Relaxed point defects in SrLaInS4 (Pnma)

Each is one defect in a periodic cell, named by the atoms that it adds and removes. Nearby atoms may have rearranged, and its site needn't be the most stable one. Unless it was free, the lattice is the bulk crystal's, which may come from another functional.

Sr in place of one S atom (In12La12S47Sr13, charge +1, atomic moments summing to 0.6 μB), loosely relaxed in r2SCAN+rVV10:
84
Lattice="11.4673 0 0 0 12.1923 0 0 0 14.4928" pbc="T T T"
S 1.556 3.062 0.098
S 1.548 7.167 0.127
S 1.601 11.206 0.103
La 7.205 1.117 1.15
S 5.048 2.973 1.327
S 4.978 7.163 1.295
S 5.043 11.371 1.387
La 7.012 5.14 1.481
La 7.004 9.163 1.493
In 10.84 3.129 1.594
In 10.896 7.134 1.639
In 10.81 11.205 1.583
Sr 2.764 1.086 2.049
Sr 2.984 5.085 2.18
Sr 2.971 9.2 2.225
S 8.501 3.073 2.741
S 8.599 7.167 2.713
S 8.352 11.335 2.846
S 0.006 1.04 3.002
S 0.114 5.101 3.035
S 0.066 9.221 3.017
S 5.99 5.245 4.156
S 5.928 9.03 4.202
S 2.784 3.048 4.312
S 2.775 7.127 4.314
Sr 5.63 11.826 4.337
S 2.82 11.233 4.393
Sr 9.019 1.183 4.944
Sr 8.867 5.119 4.944
Sr 8.791 9.184 4.996
In 5.38 2.937 5.209
In 5.044 7.076 5.609
La 1.429 1.051 5.785
La 1.456 5.102 5.789
La 1.317 9.16 5.762
S 10.888 3.127 5.925
S 10.776 7.122 5.919
S 10.813 11.229 5.876
S 7.533 11.644 6.874
S 7.616 3.241 7.199
S 4.266 4.911 7.203
S 7.323 7.33 7.23
In 5.005 10.792 7.22
S 3.776 8.586 7.383
S 3.998 0.972 7.535
S 0.67 1.049 8.553
S 0.752 5.121 8.56
S 0.633 9.198 8.556
La 10.109 11.242 8.61
In 6.492 1.25 8.663
La 10.182 3.109 8.687
In 6.38 5.001 8.742
La 10.163 7.129 8.677
In 6.497 8.73 9.229
Sr 2.725 3.065 9.465
Sr 2.564 7.124 9.635
Sr 2.466 11.209 9.649
S 5.511 10.962 9.829
S 8.639 1.025 10.038
S 8.643 5.163 10.061
S 8.753 9.168 10.146
S 5.612 3.052 10.253
S 5.489 6.856 10.365
S 11.369 11.217 11.447
S 11.332 3.073 11.456
S 11.338 7.151 11.486
S 2.955 1.032 11.734
S 2.886 5.063 11.786
S 2.913 9.171 11.783
Sr 8.437 3.099 12.175
Sr 8.492 7.11 12.337
Sr 8.543 11.196 12.284
In 0.618 1.064 12.848
In 0.564 5.102 12.888
In 0.586 9.181 12.918
S 6.435 0.967 12.978
La 4.459 3.064 13.022
La 4.407 7.116 13.07
La 4.4 11.184 13.089
S 6.45 5.082 13.213
S 6.427 9.198 13.154
S 9.848 1.031 14.316
S 9.86 5.082 14.364
S 9.839 9.293 14.391

Sr in place of one In atom (In11La12S48Sr13, charge -1), relaxed in r2SCAN+rVV10:
84
Lattice="11.4673 0 0 0 12.1923 0 0 0 14.4928" pbc="T T T"
S 9.653 1.017 0.012
S 1.577 7.102 0.113
S 1.651 3.216 0.228
S 1.649 10.992 0.219
S 5.017 3.054 1.308
S 5.008 7.112 1.304
S 5.015 11.167 1.303
La 7.038 1.014 1.457
La 7.038 5.076 1.458
La 7.038 9.146 1.461
In 10.839 3.062 1.611
In 10.834 7.109 1.594
In 10.838 11.156 1.611
Sr 3.033 1.017 2.241
Sr 3.007 5.084 2.236
Sr 3.008 9.136 2.24
S 8.541 3.063 2.817
S 8.533 7.11 2.794
S 8.543 11.16 2.817
S 0.145 1.011 3.011
S 0.103 5.097 3.048
S 0.105 9.123 3.046
S 5.849 1.018 4.224
S 5.852 5.076 4.213
S 5.852 9.146 4.215
S 2.819 3.045 4.47
S 2.816 7.108 4.469
S 2.816 11.182 4.472
Sr 8.731 1.015 5.025
Sr 8.732 5.079 5.023
Sr 8.732 9.142 5.022
In 5.119 7.11 5.639
In 5.122 3.047 5.657
In 5.122 11.18 5.653
La 1.295 1.021 5.787
La 1.288 5.079 5.764
La 1.29 9.138 5.76
S 10.74 3.043 5.935
S 10.726 7.11 5.931
S 10.745 11.179 5.937
S 7.333 3.046 7.113
S 7.32 7.114 7.101
S 7.33 11.182 7.111
S 4.138 1.013 7.364
S 4.143 5.081 7.353
S 4.145 9.14 7.354
S 0.752 5.103 8.52
S 0.749 9.12 8.519
S 0.732 1.013 8.568
La 10.185 3.071 8.726
La 10.185 7.106 8.702
La 10.18 11.153 8.729
In 6.342 1.013 8.848
In 6.343 5.091 8.819
In 6.343 9.128 8.824
Sr 2.725 3.056 9.488
Sr 2.733 7.112 9.475
Sr 2.725 11.166 9.494
S 8.657 1.017 10.017
S 8.626 5.102 9.991
S 8.628 9.116 9.989
S 5.629 3.07 10.248
S 5.629 11.15 10.248
S 5.6 7.108 10.262
S 11.296 3.241 11.387
S 11.299 10.981 11.384
S 11.339 7.118 11.457
S 3.119 1.017 11.615
S 2.935 5.088 11.706
S 2.935 9.129 11.706
Sr 8.457 3.061 12.249
Sr 8.469 7.112 12.247
Sr 8.463 11.161 12.246
In 0.619 5.12 12.899
In 0.623 9.11 12.907
Sr 0.629 1.014 12.988
La 4.456 3.049 13.012
La 4.444 7.11 13.021
La 4.453 11.173 13.009
S 6.464 1.012 13.162
S 6.475 5.092 13.171
S 6.475 9.133 13.172
S 9.852 5.097 14.39
S 9.849 9.128 14.392

La in place of one S atom (In12La13S47Sr12, charge +1), loosely relaxed in r2SCAN+rVV10:
84
Lattice="11.4673 0 0 0 12.1923 0 0 0 14.4928" pbc="T T T"
S 1.577 7.11 0.013
In 2.361 1.012 0.268
S 5.034 7.113 1.249
La 7.161 1.01 1.316
S 5.095 3.057 1.296
La 7.107 5.095 1.345
S 5.094 11.165 1.296
In 10.828 3.138 1.433
La 7.108 9.131 1.351
In 10.821 11.079 1.421
In 10.839 7.106 1.505
Sr 3.09 5.064 2.209
Sr 3.087 9.161 2.207
S 0.619 1.012 2.483
S 8.628 3.009 2.723
S 8.584 7.113 2.725
S 8.633 11.218 2.728
Sr 3.741 1.016 2.893
S 0.2 5.079 2.913
S 0.193 9.139 2.91
S 5.887 5.145 4.08
S 5.882 9.08 4.082
S 6.014 1.019 4.448
S 2.88 7.116 4.426
S 2.954 3.046 4.729
S 2.962 11.181 4.736
Sr 8.733 5.095 4.934
Sr 8.73 9.131 4.934
Sr 8.741 1.019 5.047
La 1.161 1.014 5.608
In 5.354 3.269 5.645
In 5.183 7.111 5.629
In 5.359 10.958 5.646
La 1.271 5.12 5.666
La 1.268 9.114 5.664
S 10.756 3.045 5.765
S 10.717 7.113 5.775
S 10.75 11.182 5.762
S 7.367 7.12 7.016
S 7.467 3.173 7.054
S 7.466 11.069 7.058
S 4.225 5.093 7.332
S 4.226 9.131 7.331
S 0.881 1.02 8.403
S 0.729 5.13 8.385
S 0.729 9.092 8.385
In 5.539 1.012 8.475
La 10.118 7.114 8.536
La 10.14 3.073 8.588
La 10.142 11.148 8.587
In 6.351 5.087 8.852
In 6.35 9.13 8.851
Sr 2.728 3.175 9.418
Sr 2.744 7.112 9.385
Sr 2.722 11.052 9.42
S 8.632 5.122 9.909
S 8.632 9.104 9.911
S 9.061 1.015 10.167
S 5.653 3.027 10.229
S 5.614 7.108 10.245
S 5.651 11.191 10.226
S 11.232 3.497 11.164
S 11.24 10.738 11.165
S 11.257 7.115 11.303
S 2.932 1.016 11.515
S 2.944 5.115 11.612
S 2.948 9.105 11.608
La 0.165 1.023 12.111
Sr 8.328 3.104 12.085
Sr 8.332 11.117 12.09
Sr 8.397 7.112 12.156
In 0.63 8.958 12.748
In 0.626 5.272 12.755
La 4.411 3.024 12.968
La 4.426 7.11 12.974
La 4.408 11.196 12.971
S 6.435 1.014 13.094
S 6.416 5.078 13.111
S 6.412 9.147 13.111
S 9.734 1.012 14.266
S 1.449 3.388 14.33
S 9.792 5.122 14.305
S 9.786 9.115 14.304
S 1.469 10.819 14.338

La in place of one S atom (In12La13S47Sr12, charge +3), loosely relaxed in r2SCAN+rVV10:
84
Lattice="11.4673 0 0 0 12.1923 0 0 0 14.4928" pbc="T T T"
S 1.551 3.21 0.083
S 1.541 11.055 0.053
S 1.537 7.132 0.154
La 7.316 1.058 1.059
S 4.984 7.171 1.364
S 4.997 11.43 1.398
S 5.046 2.814 1.469
La 7.011 5.118 1.51
La 6.965 9.22 1.516
In 10.779 3.143 1.599
In 10.85 7.132 1.635
In 10.745 11.122 1.588
Sr 2.445 1.035 1.686
Sr 2.998 5.059 2.227
Sr 2.921 9.173 2.187
S 8.547 7.187 2.739
S 8.416 3.008 2.811
S 8.335 11.333 2.863
S 11.386 1.011 2.99
S 0.101 5.085 3.061
S 0.049 9.183 3.063
La 4.909 0.83 4.005
S 5.997 5.366 4.196
S 2.888 2.836 4.257
S 2.815 11.231 4.317
S 2.828 7.127 4.435
S 5.819 9.295 4.359
Sr 8.95 1.107 5.02
Sr 8.886 5.118 4.963
Sr 8.796 9.172 5.013
La 1.337 0.985 5.745
In 5.534 3.354 5.691
In 5.096 7.126 5.721
La 1.428 5.036 5.757
La 1.322 9.146 5.779
S 10.879 3.07 5.911
S 10.813 7.102 5.93
S 10.802 11.18 5.911
In 5.222 10.633 6.367
S 4.259 0.638 7.045
S 7.52 11.451 7.006
S 7.313 7.319 7.231
S 7.671 3.269 7.263
S 4.244 5.024 7.317
S 4.019 8.872 7.534
S 0.821 1.03 8.532
S 0.786 5.114 8.522
S 0.719 9.132 8.553
La 10.239 3.081 8.7
La 10.177 7.112 8.693
La 10.206 11.194 8.681
In 6.465 0.986 8.808
In 6.435 5.002 8.895
In 6.401 8.884 9.158
Sr 2.669 11.14 9.529
Sr 2.67 3.093 9.579
Sr 2.646 7.085 9.623
S 8.715 1.025 10.027
S 8.697 5.126 10.096
S 8.724 9.144 10.087
S 5.564 2.959 10.19
S 5.603 11.09 10.151
S 5.572 6.929 10.403
S 11.365 3.103 11.435
S 11.371 11.131 11.405
S 11.327 7.121 11.505
S 2.921 1.004 11.759
S 2.919 5.062 11.8
S 2.929 9.137 11.754
Sr 8.467 3.084 12.188
Sr 8.491 11.158 12.21
Sr 8.448 7.106 12.319
In 0.546 1.008 12.691
In 0.582 5.116 12.928
In 0.594 9.127 12.918
S 6.45 1.001 12.956
La 4.451 11.157 13.023
La 4.443 3.03 13.07
La 4.403 7.109 13.101
S 6.417 5.028 13.25
S 6.442 9.167 13.229
S 9.903 1.043 14.261
S 9.816 5.062 14.418
S 9.802 9.257 14.412

La in place of one S atom (In12La13S47Sr12, charge +5), loosely relaxed in r2SCAN+rVV10:
84
Lattice="11.4673 0 0 0 12.1923 0 0 0 14.4928" pbc="T T T"
S 1.561 3.215 0.085
S 1.562 11.008 0.085
S 1.522 7.11 0.179
La 7.413 1.017 1.005
S 5.056 2.78 1.444
S 5.018 7.111 1.42
S 5.058 11.442 1.443
La 7.023 5.066 1.509
La 7.023 9.158 1.509
Sr 2.474 1.016 1.616
In 10.799 3.126 1.595
In 10.801 11.096 1.599
In 10.849 7.11 1.668
Sr 2.973 5.063 2.2
Sr 2.977 9.161 2.2
S 8.379 2.927 2.843
S 8.542 7.113 2.785
S 8.379 11.298 2.841
S 0.01 1.015 3.013
S 0.092 5.051 3.094
S 0.095 9.169 3.093
La 5.093 1.017 3.834
S 5.909 5.089 4.295
S 5.904 9.139 4.295
S 3.068 2.939 4.373
S 2.853 7.112 4.446
S 3.071 11.291 4.374
Sr 9.037 1.018 4.988
Sr 8.854 5.059 4.981
Sr 8.853 9.165 4.981
In 5.108 7.112 5.668
La 1.389 1.017 5.762
La 1.352 5.096 5.806
La 1.35 9.129 5.807
S 10.891 3.049 5.903
S 10.786 7.113 5.937
S 10.891 11.177 5.902
In 5.181 3.529 6.103
In 5.186 10.699 6.107
S 4.463 1.025 6.82
S 7.48 2.949 6.972
S 7.481 11.316 6.952
S 7.193 7.122 7.259
S 4.031 5.18 7.496
S 4.027 9.054 7.497
S 0.855 1.017 8.517
S 0.71 5.108 8.554
S 0.71 9.115 8.556
La 10.213 3.053 8.66
La 10.163 7.111 8.698
La 10.216 11.172 8.659
In 6.51 1.016 8.762
In 6.342 5.198 9.044
In 6.33 9.009 9.061
Sr 2.603 3.114 9.635
Sr 2.601 11.111 9.636
Sr 2.596 7.11 9.673
S 8.733 1.015 9.994
S 8.661 5.073 10.019
S 8.658 9.151 10.015
S 5.552 3.021 10.108
S 5.553 11.198 10.105
S 5.531 7.101 10.465
S 11.355 3.11 11.402
S 11.355 11.113 11.404
S 11.297 7.111 11.513
S 2.912 1.015 11.788
S 2.912 5.085 11.821
S 2.914 9.137 11.819
Sr 8.479 3.083 12.179
Sr 8.479 11.14 12.179
Sr 8.406 7.111 12.276
In 0.532 1.015 12.647
S 6.463 1.015 12.927
In 0.571 5.114 12.941
In 0.571 9.107 12.941
La 4.46 3.048 13.047
La 4.461 11.173 13.047
S 6.429 5.037 13.247
La 4.386 7.111 13.167
S 6.431 9.185 13.246
S 9.97 1.021 14.27
S 9.807 5.012 14.443
S 9.81 9.22 14.441

La in place of one S atom (In12La13S47Sr12, charge -1, atomic moments summing to 0.8 μB), loosely relaxed in r2SCAN+rVV10:
84
Lattice="11.4673 0 0 0 12.1923 0 0 0 14.4928" pbc="T T T"
S 1.743 7.093 0.072
S 9.143 11.992 0.158
S 5.113 3.091 1.31
S 5.123 7.168 1.255
S 5.07 11.158 1.314
La 7.12 5.129 1.414
La 7.215 9.226 1.405
In 10.795 7.074 1.477
La 7.005 0.987 1.557
In 10.667 11.059 1.935
In 10.668 3.246 1.984
Sr 2.989 1.026 2.064
Sr 3.103 5.087 2.135
Sr 3.085 9.158 2.153
S 8.569 7.128 2.848
S 8.386 3.084 3.019
S 0.221 5.232 3.043
S 0.221 9.058 2.98
S 0.205 0.889 3.089
S 8.424 11.129 3.178
S 5.87 9.108 4.146
S 5.85 5.109 4.156
S 5.865 1.022 4.256
S 2.821 3.038 4.398
S 2.836 7.12 4.4
S 2.865 11.177 4.44
Sr 8.713 5.115 5.089
Sr 8.699 9.089 5.144
Sr 8.735 1.025 5.151
In 5.182 11.125 5.545
In 5.143 3.089 5.561
In 5.148 7.115 5.554
La 1.354 5.095 5.737
La 1.325 9.136 5.719
La 1.37 0.999 5.775
S 10.82 3.035 5.947
S 10.778 7.111 5.945
S 10.804 11.183 5.989
S 7.341 3.083 7.08
S 7.326 7.088 7.076
S 7.319 11.153 7.113
S 4.151 1.035 7.331
S 4.167 5.09 7.278
S 4.186 9.096 7.288
S 0.832 5.085 8.504
S 0.832 9.144 8.499
La 10.304 3.066 8.738
La 10.297 7.109 8.721
S 0.929 1.003 8.772
In 6.391 1.031 8.758
In 6.39 5.107 8.768
In 6.371 9.13 8.794
La 10.292 11.161 8.755
Sr 2.973 3.175 9.228
Sr 2.992 11.053 9.174
Sr 2.765 7.128 9.477
S 8.702 1.04 9.916
S 8.686 5.105 9.918
S 8.67 9.107 9.901
S 5.694 3.049 10.234
S 5.632 7.116 10.21
S 5.665 11.214 10.253
S 11.297 3.206 11.42
S 11.448 7.123 11.43
S 11.189 10.96 11.457
S 3.008 5.061 11.578
S 2.974 9.245 11.62
Sr 8.304 11.153 12.039
La 1.279 0.914 12.059
Sr 8.387 3.13 12.092
Sr 8.543 7.124 12.24
In 0.737 5.125 12.912
La 4.542 3.084 13.005
La 4.451 7.134 12.981
In 0.707 9.114 12.964
La 4.508 11.203 13.037
S 6.498 5.143 13.128
S 6.501 9.141 13.137
S 6.524 1.066 13.153
In 10.959 1.71 14.31
S 2.004 3.125 14.329
S 9.789 5.186 14.294
S 9.921 8.852 14.395
S 1.791 11.182 14.403

La in place of one S atom (In12La13S47Sr12, charge +2, atomic moments summing to 0.6 μB), loosely relaxed in r2SCAN+rVV10:
84
Lattice="11.4673 0 0 0 12.1923 0 0 0 14.4928" pbc="T T T"
S 1.568 3.216 0.082
S 1.547 7.13 0.146
S 1.544 11.063 0.055
La 7.304 1.039 1.076
S 4.979 7.139 1.334
S 5.045 2.814 1.437
S 4.991 11.419 1.409
La 7.009 5.096 1.509
La 6.968 9.193 1.53
In 10.781 3.121 1.598
In 10.861 7.113 1.624
In 10.746 11.117 1.6
Sr 2.451 1.043 1.692
Sr 3.019 5.05 2.24
Sr 2.957 9.164 2.213
S 8.567 7.16 2.727
S 8.42 2.989 2.816
S 8.351 11.313 2.866
S 11.398 1.002 3.001
S 0.115 5.068 3.051
S 0.071 9.17 3.053
La 4.859 0.872 4.01
S 5.98 5.304 4.181
S 2.859 2.861 4.284
S 5.881 9.139 4.269
S 2.819 7.121 4.442
S 2.819 11.215 4.359
Sr 8.929 1.088 5.044
Sr 8.878 5.113 4.965
Sr 8.788 9.153 5.015
In 5.126 7.12 5.683
La 1.366 0.985 5.808
In 5.52 3.326 5.771
La 1.417 5.028 5.759
La 1.321 9.147 5.785
S 10.877 3.051 5.915
S 10.819 7.096 5.928
S 10.797 11.173 5.914
In 5.195 10.787 6.148
S 7.518 11.482 7.091
S 7.348 7.301 7.218
S 4.092 0.814 7.284
S 7.71 3.397 7.251
S 4.246 5.084 7.325
S 4.109 8.976 7.473
S 0.799 5.098 8.526
S 0.738 1.017 8.578
S 0.729 9.128 8.553
La 10.223 3.086 8.71
La 10.187 7.103 8.694
La 10.176 11.191 8.684
In 6.383 0.935 8.861
In 6.467 5.041 8.894
In 6.381 8.926 9.074
Sr 2.735 3.042 9.483
Sr 2.688 11.158 9.497
Sr 2.693 7.092 9.558
S 8.68 1.033 10.03
S 8.717 5.139 10.134
S 8.701 9.131 10.072
S 5.607 2.989 10.212
S 5.602 11.067 10.231
S 5.593 6.967 10.381
S 11.356 3.094 11.446
S 11.346 11.118 11.417
S 11.328 7.119 11.504
S 2.923 1.004 11.745
S 2.92 5.055 11.744
S 2.921 9.131 11.736
Sr 8.458 3.076 12.196
Sr 8.459 11.152 12.197
Sr 8.45 7.117 12.325
In 0.546 0.994 12.681
In 0.599 5.107 12.911
In 0.598 9.121 12.915
S 6.434 0.998 12.975
La 4.436 3.042 13.047
La 4.429 11.146 13.037
La 4.396 7.099 13.076
S 6.421 5.035 13.241
S 6.429 9.159 13.242
S 9.903 1.041 14.268
S 9.831 5.051 14.417
S 9.81 9.25 14.409

La in place of one S atom (In12La13S47Sr12, charge +4, atomic moments summing to 0.6 μB), loosely relaxed in r2SCAN+rVV10:
84
Lattice="11.4673 0 0 0 12.1923 0 0 0 14.4928" pbc="T T T"
S 1.551 3.21 0.088
S 1.536 11.059 0.054
S 1.531 7.133 0.156
La 7.347 1.057 1.033
S 5 7.166 1.386
S 5.021 11.424 1.392
S 5.055 2.788 1.483
La 7.012 5.099 1.5
La 6.99 9.21 1.508
In 10.781 3.146 1.597
In 10.842 7.126 1.641
In 10.768 11.126 1.587
Sr 2.471 1.029 1.686
Sr 2.996 5.064 2.215
Sr 2.915 9.173 2.169
S 8.403 2.993 2.825
S 8.532 7.166 2.762
S 8.344 11.341 2.859
S 11.416 1.033 2.999
S 0.103 5.079 3.074
S 0.044 9.182 3.07
La 4.986 0.771 3.982
S 5.957 5.294 4.22
S 3.009 2.888 4.339
S 2.837 11.27 4.268
S 2.837 7.128 4.434
S 5.836 9.321 4.364
Sr 9.014 1.084 4.989
Sr 8.866 5.107 4.973
Sr 8.819 9.18 5.005
La 1.375 1.003 5.74
In 5.096 7.166 5.689
In 5.307 3.472 5.809
La 1.392 5.071 5.78
La 1.341 9.158 5.769
S 10.881 3.07 5.916
S 10.807 7.117 5.928
S 10.847 11.188 5.909
In 5.286 10.639 6.406
S 4.367 0.732 6.939
S 7.573 11.448 7.003
S 7.519 3.174 7.155
S 7.26 7.266 7.235
S 4.151 5.076 7.384
S 4.007 8.914 7.532
S 0.838 1.022 8.514
S 0.746 5.107 8.538
S 0.719 9.128 8.541
La 10.221 3.057 8.681
La 10.174 7.117 8.686
La 10.214 11.188 8.674
In 6.488 0.997 8.82
In 6.413 5.013 8.91
In 6.384 8.879 9.172
Sr 2.627 3.096 9.609
Sr 2.619 7.089 9.644
Sr 2.641 11.128 9.571
S 8.725 1.024 10.026
S 8.684 5.095 10.046
S 8.71 9.142 10.068
S 5.585 11.108 10.117
S 5.538 2.96 10.172
S 5.554 6.929 10.413
S 11.365 3.098 11.419
S 11.373 11.12 11.398
S 11.319 7.11 11.498
S 2.925 1.006 11.767
S 2.92 5.061 11.807
S 2.93 9.13 11.775
Sr 8.477 3.082 12.187
Sr 8.5 11.145 12.207
Sr 8.441 7.095 12.301
In 0.55 1.003 12.684
S 6.457 0.998 12.935
In 0.584 5.11 12.93
In 0.587 9.114 12.924
La 4.46 11.158 13.022
La 4.445 3.029 13.081
La 4.401 7.1 13.122
S 6.424 5.02 13.244
S 6.442 9.161 13.224
S 9.928 1.042 14.263
S 9.817 5.059 14.425
S 9.801 9.245 14.421

La in place of one S atom (In12La13S47Sr12, charge -2, atomic moments summing to 0.3 μB), relaxed in r2SCAN+rVV10:
84
Lattice="11.4673 0 0 0 12.1923 0 0 0 14.4928" pbc="T T T"
S 1.836 7.194 0.128
S 9.105 11.71 0.309
S 5.096 3.11 1.302
S 5.168 7.22 1.264
S 5.109 11.183 1.318
La 7.115 5.153 1.42
La 7.308 9.26 1.392
In 10.814 7.027 1.46
La 7.036 1.021 1.584
In 10.648 3.225 1.808
Sr 2.999 1.02 2.052
Sr 3.144 5.141 2.146
Sr 3.1 9.19 2.137
In 10.632 11.146 2.216
S 8.601 7.151 2.87
S 8.42 3.094 3.02
S 0.249 5.167 2.962
S 0.213 9.071 2.977
S 0.228 0.974 3.13
S 8.351 11.176 3.323
S 5.872 9.116 4.135
S 5.841 5.128 4.159
S 5.854 1.06 4.265
S 2.819 3.057 4.389
S 2.829 7.138 4.384
S 2.866 11.199 4.444
Sr 8.716 5.127 5.085
Sr 8.707 1.081 5.224
Sr 8.679 9.082 5.193
In 5.195 11.134 5.531
In 5.127 3.121 5.577
In 5.144 7.135 5.553
La 1.352 5.109 5.72
La 1.318 9.153 5.708
La 1.388 1.023 5.809
S 10.834 3.054 5.936
S 10.785 7.114 5.933
S 10.799 11.209 5.985
S 7.343 3.132 7.07
S 7.319 7.087 7.069
S 7.307 11.15 7.121
S 4.151 1.061 7.34
S 4.155 5.093 7.277
S 4.181 9.096 7.27
S 0.849 5.093 8.484
S 0.848 9.17 8.479
La 10.308 3.077 8.728
La 10.323 7.119 8.742
S 0.954 0.976 8.765
In 6.392 1.05 8.764
In 6.379 5.132 8.765
In 6.366 9.147 8.803
La 10.297 11.161 8.756
Sr 3.022 11.05 9.148
Sr 2.954 3.196 9.26
Sr 2.724 7.134 9.532
S 8.703 1.049 9.889
S 8.681 5.123 9.899
S 8.663 9.114 9.891
S 5.686 3.068 10.226
S 5.603 7.134 10.197
S 5.669 11.236 10.265
S 11.309 3.146 11.327
S 0.001 7.146 11.393
S 11.153 10.909 11.453
S 3.057 5.063 11.611
S 2.987 9.285 11.606
La 1.247 0.877 11.987
Sr 8.33 11.19 12.05
Sr 8.398 3.177 12.064
Sr 8.541 7.109 12.223
La 4.561 3.087 12.989
In 0.733 5.049 12.959
La 4.449 7.159 12.996
In 0.72 9.097 12.989
La 4.525 11.212 13.049
S 6.473 5.165 13.124
S 6.516 9.174 13.131
S 6.585 1.093 13.185
In 10.732 1.558 14.152
S 2.028 2.667 14.193
S 9.923 8.686 14.318
S 9.596 5.121 14.358
S 1.806 11.159 14.371

La in place of one Sr atom (In12La13S48Sr11, charge +1), loosely relaxed in r2SCAN+rVV10:
84
Lattice="11.4673 0 0 0 12.1923 0 0 0 14.4928" pbc="T T T"
S 1.589 7.105 0.099
S 1.68 2.944 0.198
S 1.669 11.239 0.185
S 4.992 3.002 1.331
S 5.008 7.112 1.312
S 4.99 11.222 1.329
La 7.097 1.015 1.446
La 7.021 5.072 1.489
La 7.022 9.149 1.487
In 10.869 3.048 1.587
In 10.856 7.109 1.589
In 10.865 11.171 1.589
Sr 2.995 5.095 2.212
Sr 2.997 9.125 2.217
La 3.037 1.015 2.265
S 8.566 3.042 2.787
S 8.548 7.111 2.766
S 8.564 11.182 2.789
S 0.198 1.012 3.019
S 0.126 5.077 3.021
S 0.124 9.141 3.021
S 5.779 1.017 4.162
S 5.839 5.07 4.21
S 5.838 9.155 4.208
S 2.794 3.025 4.428
S 2.792 11.2 4.431
S 2.807 7.109 4.464
Sr 8.725 5.076 5.017
Sr 8.727 9.145 5.019
Sr 8.669 1.016 5.054
In 5.104 7.112 5.642
In 5.105 3.049 5.657
In 5.106 11.178 5.657
La 1.271 1.02 5.82
La 1.28 5.078 5.775
La 1.278 9.14 5.772
S 10.722 3.036 5.934
S 10.73 7.108 5.912
S 10.726 11.189 5.931
S 7.309 3.036 7.115
S 7.301 7.116 7.114
S 7.309 11.193 7.112
S 4.125 1.015 7.338
S 4.126 5.06 7.346
S 4.126 9.157 7.345
S 0.72 1.018 8.587
S 0.721 5.082 8.554
S 0.724 9.147 8.55
La 10.173 3.054 8.719
La 10.158 7.116 8.683
La 10.175 11.174 8.715
In 6.34 1.016 8.839
In 6.333 5.081 8.836
In 6.333 9.143 8.834
Sr 2.721 3.053 9.484
Sr 2.71 7.115 9.48
Sr 2.722 11.175 9.483
S 8.65 1.016 10.016
S 8.641 5.086 10.012
S 8.639 9.144 10.011
S 5.6 3.049 10.266
S 5.592 7.112 10.267
S 5.602 11.175 10.264
S 11.321 7.127 11.422
S 11.357 3.053 11.496
S 11.357 11.18 11.495
S 2.934 1.014 11.71
S 2.907 5.083 11.73
S 2.909 9.141 11.729
Sr 8.46 3.048 12.247
Sr 8.45 7.114 12.247
Sr 8.461 11.179 12.25
In 0.592 5.133 12.848
In 0.645 1.018 12.915
In 0.604 9.118 12.872
La 4.435 3.048 13.023
La 4.451 7.112 13.029
La 4.441 11.174 13.019
S 6.469 1.018 13.18
S 6.47 5.07 13.204
S 6.471 9.153 13.201
S 9.906 1.017 14.393
S 9.921 5.062 14.369
S 9.912 9.163 14.373

In in place of one S atom (In13La12S47Sr12, charge +1), loosely relaxed in r2SCAN+rVV10:
84
Lattice="11.4673 0 0 0 12.1923 0 0 0 14.4928" pbc="T T T"
S 1.574 3 0.106
S 1.572 7.054 0.124
S 1.559 11.132 0.102
La 7.095 0.984 1.266
S 5.035 2.942 1.347
S 5.008 7.084 1.263
La 7.044 5.057 1.392
La 7.034 9.135 1.392
S 5.014 11.227 1.367
In 10.811 2.989 1.577
In 10.919 7.031 1.594
In 10.798 11.108 1.598
Sr 2.793 0.956 2.055
Sr 3.049 5.008 2.231
Sr 2.965 9.09 2.173
S 8.608 7.105 2.628
S 8.448 2.978 2.786
S 8.446 11.196 2.793
S 0.001 0.951 3.023
S 0.159 4.977 3.021
S 0.085 9.089 3.006
S 6.009 5.418 4.111
S 5.935 9.003 4.097
S 2.687 11.102 4.331
S 2.885 2.821 4.405
S 2.832 7.067 4.43
Sr 8.99 5.097 4.81
Sr 8.828 9.071 4.913
Sr 8.841 0.989 4.985
In 4.988 1.312 5.254
In 5.118 10.821 5.49
In 5.104 7.214 5.724
La 1.294 0.921 5.817
La 1.407 4.976 5.762
La 1.313 9.098 5.761
S 10.819 2.981 5.903
In 5.691 3.773 5.857
S 10.825 7.042 5.899
S 10.711 11.107 5.913
S 7.38 7.425 7.14
S 7.807 3.797 7.216
S 7.34 11.416 7.162
S 4.144 9.197 7.287
S 4.223 5.242 7.354
S 3.871 0.975 7.596
S 0.771 5.084 8.516
S 0.692 9.114 8.535
S 0.63 0.982 8.585
La 10.19 3.082 8.715
La 10.13 7.085 8.656
La 10.097 11.17 8.678
In 6.407 9.13 8.837
In 6.221 0.842 8.966
In 6.467 5.141 9.026
Sr 2.648 3.013 9.52
Sr 2.653 7.111 9.537
Sr 2.603 11.15 9.535
S 8.594 1.045 9.989
S 8.673 9.126 10.069
S 5.582 3.022 10.185
S 8.736 5.136 10.208
S 5.568 7.135 10.267
S 5.535 11.04 10.304
S 11.342 11.191 11.442
S 11.365 3.041 11.464
S 11.356 7.113 11.46
S 2.934 0.993 11.731
S 2.916 5.054 11.729
S 2.892 9.119 11.757
Sr 8.485 3.025 12.245
Sr 8.462 11.171 12.216
Sr 8.509 7.137 12.327
In 0.61 1.009 12.871
In 0.599 5.076 12.887
In 0.568 9.156 12.871
La 4.447 3.031 13.021
La 4.447 7.085 13.012
S 6.439 0.983 13.069
S 6.463 5.049 13.133
La 4.398 11.143 13.069
S 6.44 9.148 13.152
S 9.829 1.023 14.343
S 9.842 9.225 14.342
S 9.868 5.015 14.383
